Relaxed crystal structures

Mn2HgCd (Fm-3m), relaxed in r2SCAN:
{"group": "Fm-3m", "cell": {"a": 6.603}, "sites": [["Mn", "8c", 0.25, 0.25, 0.25], ["Cd", "4a", 0, 0, 0], ["Hg", "4b", 0.5, 0.5, 0.5]]}

Mn2CuHg (Fm-3m), relaxed in r2SCAN:
{"group": "Fm-3m", "cell": {"a": 6.315}, "sites": [["Mn", "8c", 0.25, 0.25, 0.25], ["Cu", "4a", 0, 0, 0], ["Hg", "4b", 0.5, 0.5, 0.5]]}

Mn2HgCd (I4/mmm), relaxed in r2SCAN:
{"group": "I4/mmm", "cell": {"a": 4.437, "c": 7.319}, "sites": [["Mn", "4d", 0, 0.5, 0.25], ["Cd", "2a", 0, 0, 0], ["Hg", "2b", 0, 0, 0.5]]}

LiMn2Hg (Fm-3m), relaxed in r2SCAN:
{"group": "Fm-3m", "cell": {"a": 6.434}, "sites": [["Mn", "8c", 0.25, 0.25, 0.25], ["Li", "4a", 0, 0, 0], ["Hg", "4b", 0.5, 0.5, 0.5]]}

LiMn2In (Fm-3m), relaxed in r2SCAN:
{"group": "Fm-3m", "cell": {"a": 6.473}, "sites": [["Mn", "8c", 0.25, 0.25, 0.25], ["Li", "4a", 0, 0, 0], ["In", "4b", 0.5, 0.5, 0.5]]}

LiMn2Sn (I4/mmm), relaxed in r2SCAN:
{"group": "I4/mmm", "cell": {"a": 4.251, "c": 7.513}, "sites": [["Li", "2a", 0, 0, 0], ["Mn", "4d", 0, 0.5, 0.25], ["Sn", "2b", 0, 0, 0.5]]}

Mn2HgCd (P4/mmm), relaxed in r2SCAN:
{"group": "P4/mmm", "cell": {"a": 3.367, "c": 6.398}, "sites": [["Mn", "2h", 0.5, 0.5, 0.2553], ["Cd", "1a", 0, 0, 0], ["Hg", "1b", 0, 0, 0.5]]}
